Relaxed structures: P-3m1 CaMg2Bi2(0001) on C2/m As2Te3(001)

6 cells of CaMg2Bi2(0001) on 4 of As2Te3(001), with [1-100] along [010]; the film is strained by +3.2% and −1.9% in the plane and −0.3% along its normal. The learned potential PET-MAD placed the film on the substrate, for up to three pairs of terminations. DFT then relaxed up to 6 Å on each side of the interface, with the rest of the substrate held and the rest of the film rigid, and the same atoms of each slab alone.

The interface (48 As, 36 Bi, 18 Ca, 36 Mg and 72 Te atoms), relaxed in r2SCAN+rVV10:
210
Lattice="-8.0433 0 0 0 -14.6534 0 0 0 64.8" pbc="T T F"
As -6.018 -7.676 6.766
As -1.996 -7.676 6.766
As -8.029 -0.349 6.766
As -4.007 -0.349 6.766
Te -8.04 -12.551 7.613
Te -4.019 -12.551 7.613
Te -6.029 -5.224 7.613
Te -2.008 -5.224 7.613
Te -8.029 -8.746 8.203
Te -4.008 -8.746 8.203
Te -6.018 -1.419 8.203
Te -1.997 -1.419 8.203
As -6.036 -13.354 9.582
As -2.014 -13.354 9.582
As -4.025 -6.027 9.582
As -0.003 -6.027 9.582
Te -6.032 -10.848 10.678
Te -2.01 -10.848 10.678
Te -4.021 -3.521 10.678
Te 0.001 -3.521 10.678
Te -4.023 -14.357 11.334
Te -0.002 -14.357 11.334
Te -6.034 -7.03 11.334
Te -2.012 -7.03 11.334
As -4.022 -11.829 12.431
As 0 -11.829 12.431
As -6.032 -4.503 12.431
As -2.011 -4.503 12.431
Te -4.022 -9.211 13.89
Te 0 -9.211 13.89
Te -6.032 -1.884 13.89
Te -2.011 -1.884 13.89
Te -6.032 -12.734 14.362
Te -2.011 -12.734 14.362
Te -4.022 -5.407 14.362
Te 0 -5.407 14.362
As -6.032 -10.3 15.388
As -2.011 -10.3 15.388
As -4.022 -2.974 15.388
As 0 -2.974 15.388
As -4.022 -14.109 16.642
As 0 -14.109 16.642
As -6.032 -6.782 16.642
As -2.011 -6.782 16.642
Te -4.022 -11.675 17.668
Te 0 -11.675 17.668
Te -6.032 -4.349 17.668
Te -2.011 -4.349 17.668
Te -4.022 -7.872 18.14
Te 0 -7.872 18.14
Te -6.032 -0.545 18.14
Te -2.011 -0.545 18.14
As -6.032 -12.58 19.6
As -2.011 -12.58 19.6
As -4.022 -5.253 19.6
As 0 -5.253 19.6
Te -6.032 -10.048 20.685
Te -2.011 -10.048 20.685
Te -4.022 -2.721 20.685
Te 0 -2.721 20.685
Te -4.022 -13.552 21.335
Te 0 -13.552 21.335
Te -6.032 -6.225 21.335
Te -2.011 -6.225 21.335
As -4.022 -11.02 22.42
As 0 -11.02 22.42
As -6.032 -3.693 22.42
As -2.011 -3.693 22.42
Te -4.022 -8.401 23.88
Te 0 -8.401 23.88
Te -6.032 -1.075 23.88
Te -2.011 -1.075 23.88
Te -6.032 -11.924 24.352
Te -2.011 -11.924 24.352
Te -4.022 -4.597 24.352
Te 0 -4.597 24.352
As -6.032 -9.491 25.378
As -2.011 -9.491 25.378
As -4.022 -2.164 25.378
As 0 -2.164 25.378
As -4.022 -13.299 26.632
As 0 -13.299 26.632
As -6.032 -5.972 26.632
As -2.011 -5.972 26.632
Te -4.022 -10.866 27.658
Te 0 -10.866 27.658
Te -6.032 -3.539 27.658
Te -2.011 -3.539 27.658
Te -6.032 -14.389 28.13
Te -2.011 -14.389 28.13
Te -4.022 -7.062 28.13
Te 0 -7.062 28.13
As -6.032 -11.77 29.589
As -2.011 -11.77 29.589
As -4.022 -4.443 29.589
As 0 -4.443 29.589
Te -6.045 -9.243 30.638
Te -1.975 -9.268 30.703
Te -4.046 -1.942 30.716
Te -0.01 -1.93 30.722
Te -4.007 -12.724 31.308
Te -6.051 -5.452 31.284
Te -0.002 -12.734 31.375
Te -1.968 -5.411 31.361
As -3.941 -10.139 32.332
As -6.108 -2.886 32.347
As -8.031 -10.327 32.503
As -2.057 -3.025 32.547
Te -3.819 -7.449 33.609
Te -6.045 -0.29 33.735
Te -2.063 -11.126 34.26
Te -2.21 -0.161 34.304
Te -0.048 -3.799 34.405
Te -7.932 -7.49 34.502
Te -4.014 -3.915 34.476
Te -6.151 -11.364 34.612
As -2.175 -8.689 35.236
As -0.002 -1.364 35.284
As -4.234 -1.475 35.511
As -5.857 -8.912 35.558
Mg -3.105 -13.82 37.324
Mg -7.24 -11.533 37.279
Mg -7.397 -6.383 37.286
Mg -3.2 -4.165 37.282
Mg -3.18 -8.925 37.765
Mg -7.243 -1.604 37.833
Bi -5.833 -13.834 38.301
Bi -1.864 -11.409 38.33
Bi -5.927 -4.085 38.258
Bi -2.001 -1.681 38.328
Bi -6.034 -8.954 38.398
Bi -1.932 -6.469 38.447
Ca -0.563 -13.796 40.198
Ca -4.56 -11.506 40.211
Ca -4.614 -6.373 40.214
Ca -0.574 -4.086 40.212
Ca -0.644 -8.963 40.282
Ca -4.6 -1.643 40.251
Bi -3.313 -8.948 42.038
Bi -7.306 -1.62 42.05
Bi -3.26 -13.848 42.077
Bi -7.284 -11.386 42.057
Bi -7.294 -6.518 42.061
Bi -3.267 -4.056 42.085
Mg -6.003 -13.835 43.055
Mg -1.982 -11.393 43.055
Mg -6.003 -8.951 43.055
Mg -1.982 -6.508 43.055
Mg -6.003 -4.066 43.055
Mg -1.982 -1.624 43.055
Mg -3.252 -13.836 45.027
Mg -7.274 -11.394 45.027
Mg -3.252 -8.952 45.027
Mg -7.274 -6.509 45.027
Mg -3.252 -4.067 45.027
Mg -7.274 -1.625 45.027
Bi -5.972 -13.835 46.014
Bi -1.95 -11.393 46.014
Bi -5.972 -8.951 46.014
Bi -1.95 -6.509 46.014
Bi -5.972 -4.067 46.014
Bi -1.95 -1.624 46.014
Ca -0.606 -13.836 47.857
Ca -4.628 -11.394 47.857
Ca -0.606 -8.952 47.857
Ca -4.628 -6.509 47.857
Ca -0.606 -4.067 47.857
Ca -4.628 -1.625 47.857
Bi -3.284 -13.836 49.697
Bi -7.306 -11.394 49.697
Bi -3.284 -8.952 49.697
Bi -7.306 -6.509 49.697
Bi -3.284 -4.067 49.697
Bi -7.306 -1.625 49.697
Mg -6.003 -13.835 50.683
Mg -1.982 -11.393 50.683
Mg -6.003 -8.951 50.683
Mg -1.982 -6.508 50.683
Mg -6.003 -4.066 50.683
Mg -1.982 -1.624 50.683
Mg -3.252 -13.836 52.654
Mg -7.274 -11.394 52.654
Mg -3.252 -8.952 52.654
Mg -7.274 -6.509 52.654
Mg -3.252 -4.067 52.654
Mg -7.274 -1.625 52.654
Bi -5.972 -13.835 53.642
Bi -1.95 -11.393 53.642
Bi -5.972 -8.951 53.642
Bi -1.95 -6.509 53.642
Bi -5.972 -4.067 53.642
Bi -1.95 -1.624 53.642
Ca -0.615 -13.837 55.499
Ca -4.637 -11.395 55.499
Ca -0.615 -8.953 55.499
Ca -4.637 -6.51 55.499
Ca -0.615 -4.068 55.499
Ca -4.637 -1.626 55.499
Bi -3.283 -13.84 57.462
Bi -7.304 -11.397 57.462
Bi -3.283 -8.955 57.462
Bi -7.304 -6.513 57.462
Bi -3.283 -4.071 57.462
Bi -7.304 -1.628 57.462
Mg -6.012 -13.837 58.059
Mg -1.99 -11.395 58.059
Mg -6.012 -8.953 58.059
Mg -1.99 -6.51 58.059
Mg -6.012 -4.068 58.059
Mg -1.99 -1.626 58.059

The strained slab of P-3m1 CaMg2Bi2(0001) alone (36 Bi, 18 Ca and 36 Mg atoms), relaxed in r2SCAN+rVV10:
90
Lattice="-8.0433 0 0 0 -14.6534 0 0 0 33.6" pbc="T T F"
Mg -3.233 -13.813 6.575
Mg -7.255 -11.373 6.575
Mg -3.233 -8.929 6.574
Mg -7.255 -6.488 6.575
Mg -3.233 -4.044 6.576
Mg -7.255 -1.604 6.573
Bi -5.962 -13.815 7.191
Bi -1.94 -11.371 7.193
Bi -5.961 -8.93 7.192
Bi -1.939 -6.487 7.192
Bi -5.961 -4.045 7.193
Bi -1.939 -1.602 7.194
Ca -0.569 -13.82 9.172
Ca -4.591 -11.374 9.171
Ca -0.57 -8.933 9.171
Ca -4.591 -6.491 9.171
Ca -0.57 -4.049 9.172
Ca -4.592 -1.605 9.171
Bi -3.263 -13.817 11.004
Bi -7.285 -11.375 11.003
Bi -3.263 -8.932 11.004
Bi -7.284 -6.49 11.004
Bi -3.263 -4.048 11.004
Bi -7.284 -1.606 11.004
Mg -5.99 -13.817 12
Mg -1.968 -11.374 12
Mg -5.99 -8.932 12
Mg -1.968 -6.49 12
Mg -5.99 -4.048 12
Mg -1.968 -1.605 12
Mg -3.239 -13.818 13.971
Mg -7.26 -11.375 13.971
Mg -3.239 -8.933 13.971
Mg -7.26 -6.491 13.971
Mg -3.239 -4.049 13.971
Mg -7.26 -1.606 13.971
Bi -5.958 -13.817 14.959
Bi -1.936 -11.375 14.959
Bi -5.958 -8.932 14.959
Bi -1.936 -6.49 14.959
Bi -5.958 -4.048 14.959
Bi -1.936 -1.606 14.959
Ca -0.593 -13.817 16.802
Ca -4.614 -11.375 16.802
Ca -0.593 -8.933 16.802
Ca -4.614 -6.491 16.802
Ca -0.593 -4.049 16.802
Ca -4.614 -1.606 16.802
Bi -3.27 -13.817 18.642
Bi -7.292 -11.375 18.642
Bi -3.27 -8.933 18.642
Bi -7.292 -6.491 18.642
Bi -3.27 -4.049 18.642
Bi -7.292 -1.606 18.642
Mg -5.99 -13.817 19.628
Mg -1.968 -11.374 19.628
Mg -5.99 -8.932 19.628
Mg -1.968 -6.49 19.628
Mg -5.99 -4.048 19.628
Mg -1.968 -1.605 19.628
Mg -3.239 -13.818 21.599
Mg -7.26 -11.375 21.599
Mg -3.239 -8.933 21.599
Mg -7.26 -6.491 21.599
Mg -3.239 -4.049 21.599
Mg -7.26 -1.606 21.599
Bi -5.958 -13.817 22.587
Bi -1.936 -11.375 22.587
Bi -5.958 -8.932 22.587
Bi -1.936 -6.49 22.587
Bi -5.958 -4.048 22.587
Bi -1.936 -1.606 22.587
Ca -0.602 -13.818 24.444
Ca -4.623 -11.376 24.444
Ca -0.602 -8.934 24.444
Ca -4.623 -6.492 24.444
Ca -0.602 -4.05 24.444
Ca -4.623 -1.607 24.444
Bi -3.269 -13.821 26.407
Bi -7.291 -11.379 26.407
Bi -3.269 -8.937 26.407
Bi -7.291 -6.494 26.407
Bi -3.269 -4.052 26.407
Bi -7.291 -1.61 26.407
Mg -5.998 -13.818 27.003
Mg -1.977 -11.376 27.003
Mg -5.998 -8.934 27.003
Mg -1.977 -6.492 27.003
Mg -5.998 -4.049 27.003
Mg -1.977 -1.607 27.003
